Relaxed surfaces of Sr2Ta2O7 (Cmc21)

Miller indices refer to the conventional cell with roughly a = 4.0 Å, b = 27.1 Å, c = 5.7 Å. A slab's termination, or an adsorbate's site, needn't be the most stable one. Unless it was free, the lattice is the bulk crystal's, which may come from another functional.

A (010) slab (28 O, 8 Sr and 8 Ta atoms), relaxed in r2SCAN:
44
Lattice="3.9588 5.7001 0 -3.9588 5.7001 0 0 0 27.0396" pbc="T T F"
O -1.98 4.526 7.835
O 1.973 4.526 7.834
O -1.977 7.382 8.183
O 1.97 7.381 8.183
Sr -0.002 8.843 8.25
Sr -0.002 3.136 8.276
Ta -1.982 5.823 9.138
Ta 1.975 5.822 9.138
O -0.005 0.042 9.383
O -0.005 5.724 9.395
O -2.002 4.111 10.638
O 1.98 4.113 10.64
O -1.987 6.884 11.016
O 1.971 6.885 11.016
Sr -0.003 5.646 12.027
Ta -1.985 8.533 12.034
Ta 1.972 8.532 12.033
Sr -0.002 11.345 12.025
O -0.009 2.823 12.14
O -0.008 8.507 12.156
O -1.993 4.379 13.373
O 1.974 4.376 13.374
O -2.001 7.227 13.686
O 1.979 7.225 13.687
O -0.008 5.663 14.894
O -0.009 11.371 14.927
Sr -0.005 2.799 15.027
Ta -1.986 5.684 15.025
Ta 1.972 5.686 15.025
Sr -0.008 8.494 15.04
O -1.987 4.035 16.042
O 1.971 4.034 16.043
O -1.967 6.964 16.42
O 1.951 6.965 16.42
O -0.007 2.874 17.654
O -0.007 8.604 17.686
Ta -1.981 2.974 17.923
Ta 1.969 2.975 17.921
Sr -0.005 0.274 18.773
Sr -0.006 6.001 18.805
O -1.97 4.532 18.88
O 1.959 4.532 18.879
O -1.996 7.374 19.22
O 1.984 7.374 19.222

A (010) slab with CO added as an adsorbate (1 C, 29 O, 8 Sr and 8 Ta atoms), relaxed in r2SCAN with the first 14 atoms held:
46
Lattice="3.9588 5.7001 0 -3.9588 5.7001 0 0 0 27.0396" pbc="T T F"
O -1.984 4.576 6.564
O 1.971 4.576 6.564
O -1.982 7.42 6.93
O 1.969 7.42 6.93
Sr -0.006 3.195 7.124
Sr -0.007 8.901 7.127
Ta -1.985 5.862 7.866
Ta 1.972 5.862 7.866
O -0.006 5.696 8.221
O 3.952 5.708 8.212
O -1.996 4.048 9.344
O 1.983 4.047 9.343
O -1.987 6.868 9.768
O 1.973 6.868 9.768
Sr -0.007 5.634 10.777
Ta -1.988 8.521 10.777
Ta 1.975 8.521 10.777
Sr -0.006 11.326 10.777
O -0.006 2.791 10.885
O -0.006 8.518 10.914
O -1.95 4.378 12.099
O 1.936 4.378 12.098
O -1.978 7.216 12.437
O 1.965 7.216 12.437
O -0.007 11.315 13.601
O -0.007 5.678 13.705
Sr -0.006 2.764 13.784
Ta -1.989 5.662 13.765
Ta 1.976 5.662 13.765
Sr -0.007 8.461 13.769
O -2.002 4.01 14.775
O 1.988 4.01 14.775
O -2.076 6.941 15.161
O 2.063 6.941 15.161
O -0.006 2.905 16.425
O -0.006 8.528 16.4
Ta -1.988 2.947 16.659
Ta 1.975 2.947 16.659
Sr -0.006 0.273 17.355
O -2.008 4.51 17.609
O 1.996 4.51 17.609
Sr -0.006 5.95 17.745
O -2.006 7.36 17.971
O 1.993 7.36 17.971
C 0.01 4.019 19.989
O 0.024 3.065 20.585

A (010) slab with CO added as an adsorbate (1 C, 29 O, 8 Sr and 8 Ta atoms), relaxed in r2SCAN with the first 14 atoms held:
46
Lattice="3.9588 5.7001 0 -3.9588 5.7001 0 0 0 27.0396" pbc="T T F"
O -1.984 4.576 6.564
O 1.971 4.576 6.564
O -1.982 7.42 6.93
O 1.969 7.42 6.93
Sr -0.006 3.195 7.124
Sr -0.007 8.901 7.127
Ta -1.985 5.862 7.866
Ta 1.972 5.862 7.866
O -0.006 5.696 8.221
O 3.952 5.708 8.212
O -1.996 4.048 9.344
O 1.983 4.047 9.343
O -1.987 6.868 9.768
O 1.973 6.868 9.768
Sr -0.007 5.655 10.825
Ta -1.991 8.524 10.766
Ta 1.978 8.524 10.766
Sr -0.007 11.337 10.812
O -0.006 2.748 10.958
O -0.006 8.508 10.991
O -1.926 4.35 12.097
O 1.913 4.351 12.096
O -1.97 7.201 12.449
O 1.958 7.2 12.449
O -0.006 11.273 13.482
Sr -0.007 2.798 13.742
O -0.006 5.676 13.657
Sr -0.006 8.495 13.707
Ta -1.996 5.672 13.778
Ta 1.984 5.673 13.778
O -2.012 4.019 14.781
O 2 4.018 14.78
O -2.137 6.899 15.191
O 2.125 6.899 15.191
O -0.005 8.448 16.296
O -0.006 2.937 16.367
Ta -1.997 2.995 16.675
Ta 1.985 2.994 16.673
Sr -0.007 0.356 17.266
O -2.05 4.549 17.616
O 2.038 4.548 17.616
Sr -0.006 5.989 17.639
O -2.006 7.411 17.982
O 1.994 7.411 17.982
C 0.03 4.149 19.947
O 0.062 3.224 20.584

A (010) slab with H2O added as an adsorbate (2 H, 29 O, 8 Sr and 8 Ta atoms), relaxed in r2SCAN with the first 14 atoms held:
47
Lattice="3.9588 5.7001 0 -3.9588 5.7001 0 0 0 27.0396" pbc="T T F"
O -1.984 4.576 6.564
O 1.971 4.576 6.564
O -1.982 7.42 6.93
O 1.969 7.42 6.93
Sr -0.006 3.195 7.124
Sr -0.007 8.901 7.127
Ta -1.985 5.862 7.866
Ta 1.972 5.862 7.866
O -0.006 5.696 8.221
O 3.952 5.708 8.212
O -1.996 4.048 9.344
O 1.983 4.047 9.343
O -1.987 6.868 9.768
O 1.973 6.868 9.768
Sr -0.007 5.656 10.824
Ta -1.992 8.525 10.766
Ta 1.978 8.525 10.766
Sr -0.007 11.338 10.813
O -0.007 2.748 10.955
O -0.007 8.508 10.992
O -1.925 4.35 12.097
O 1.912 4.35 12.096
O -1.972 7.199 12.449
O 1.959 7.199 12.448
O -0.007 11.266 13.482
Sr -0.007 2.798 13.741
O -0.007 5.681 13.655
Sr -0.006 8.491 13.703
Ta -1.996 5.671 13.778
Ta 1.982 5.671 13.778
O -2.017 4.017 14.78
O 2.003 4.016 14.779
O -2.156 6.903 15.188
O 2.143 6.903 15.188
O -0.007 8.438 16.298
O -0.007 2.913 16.36
Ta -2.004 2.972 16.664
Ta 1.99 2.972 16.663
Sr -0.007 0.334 17.163
O -2.067 4.54 17.588
O 2.053 4.541 17.585
Sr -0.007 5.899 18.002
O -2.035 7.432 18.03
O 2.02 7.431 18.029
H -0.767 3.237 19.361
H 0.761 3.236 19.354
O -0.002 3.783 19.597

A (010) slab (28 O, 8 Sr and 8 Ta atoms), relaxed in r2SCAN with the first 14 atoms held:
44
Lattice="3.9588 5.7001 0 -3.9588 5.7001 0 0 0 27.0396" pbc="T T F"
O -1.984 4.576 6.564
O 1.971 4.576 6.564
O -1.982 7.42 6.93
O 1.969 7.42 6.93
Sr -0.006 3.195 7.124
Sr -0.007 8.901 7.127
Ta -1.985 5.862 7.866
Ta 1.972 5.862 7.866
O -0.006 5.696 8.221
O 3.952 5.708 8.212
O -1.996 4.048 9.344
O 1.983 4.047 9.343
O -1.987 6.868 9.768
O 1.973 6.868 9.768
Sr -0.007 5.652 10.826
Ta -1.987 8.525 10.765
Ta 1.974 8.525 10.765
Sr -0.007 11.341 10.817
O -0.007 2.766 10.967
O -0.007 8.485 10.981
O -1.965 4.348 12.094
O 1.952 4.348 12.093
O -1.977 7.199 12.454
O 1.964 7.199 12.454
O -0.007 11.311 13.538
O -0.007 5.637 13.603
Sr -0.007 2.794 13.728
Sr -0.006 8.5 13.714
Ta -1.989 5.673 13.782
Ta 1.976 5.673 13.782
O -2.001 4.011 14.774
O 1.987 4.01 14.773
O -2.034 6.887 15.208
O 2.021 6.887 15.207
O -0.007 2.882 16.327
O -0.007 8.521 16.325
Ta -1.986 3.015 16.677
Ta 1.971 3.015 16.677
Sr -0.007 0.354 17.36
Sr -0.007 6.054 17.473
O -1.996 4.573 17.614
O 1.981 4.574 17.611
O -2.001 7.429 17.979
O 1.986 7.428 17.978
